Relaxed crystal structures

KScSiO4 (I-4), relaxed in r2SCAN:
{"group": "I-4", "cell": {"a": 5.527, "c": 8.039}, "sites": [["K", "2b", 0, 0, 0.5], ["Sc", "2c", 0, 0.5, 0.25], ["Si", "2a", 0, 0, 0], ["O", "8g", 0.0978, 0.2223, 0.1155]]}

CsScSiO4 (F-43m), relaxed in r2SCAN:
{"group": "F-43m", "cell": {"a": 8.257}, "sites": [["Cs", "4a", 0, 0, 0], ["Sc", "4c", 0.25, 0.25, 0.25], ["Si", "4b", 0.5, 0.5, 0.5], ["O", "16e", 0.3861, 0.3861, 0.3861]]}

LiScSiO4 (Pmn21), relaxed in r2SCAN:
{"group": "Pmn2_1", "cell": {"a": 5.457, "b": 5.349, "c": 5.417}, "sites": [["Li", "2a", 0, 0.3095, 0.653], ["Sc", "2a", 0, 0.1005, 0.1082], ["Si", "2a", 0, 0.6797, 0.4249], ["O", "2a", 0, 0.6664, 0.7151], ["O", "2a", 0, 0.3994, 0.3087], ["O", "4b", 0.2318, 0.8514, 0.3181]]}

LiScSiO4 (I-4), relaxed in r2SCAN:
{"group": "I-4", "cell": {"a": 4.465, "c": 8.409}, "sites": [["Li", "2c", 0, 0.5, 0.25], ["Sc", "2b", 0, 0, 0.5], ["Si", "2a", 0, 0, 0], ["O", "8g", 0.1962, 0.2359, 0.1069]]}

RbScSiO4 (P63), relaxed in r2SCAN:
{"group": "P6_3", "cell": {"a": 5.486, "c": 9.331}, "sites": [["Rb", "2a", 0, 0, 0.25], ["Sc", "2b", "1/3", "2/3", 0.0464], ["Si", "2b", "1/3", "2/3", 0.4301], ["O", "2b", "1/3", "2/3", 0.2552], ["O", "6c", 0.6385, 0.6002, -0.0149]]}

RbScSiO4 (P31c), relaxed in r2SCAN:
{"group": "P31c", "cell": {"a": 5.486, "c": 9.325}, "sites": [["Rb", "2a", 0, 0, 0.25], ["Sc", "2b", "1/3", "2/3", 0.0461], ["Si", "2b", "1/3", "2/3", 0.43], ["O", "2b", "1/3", "2/3", 0.2551], ["O", "6c", 0.6387, 0.6004, 0.985]]}

RbScSiO4 (R-3), relaxed in r2SCAN:
{"group": "R-3", "cell": {"a": 5.09, "c": 29.508}, "sites": [["Rb", "6c", 0, 0, 0.2917], ["Sc", "6c", 0, 0, 0.1629], ["Si", "6c", 0, 0, 0.4404], ["O", "6c", 0, 0, 0.3869], ["O", "18f", 0.3023, -0.0089, 0.4612]]}
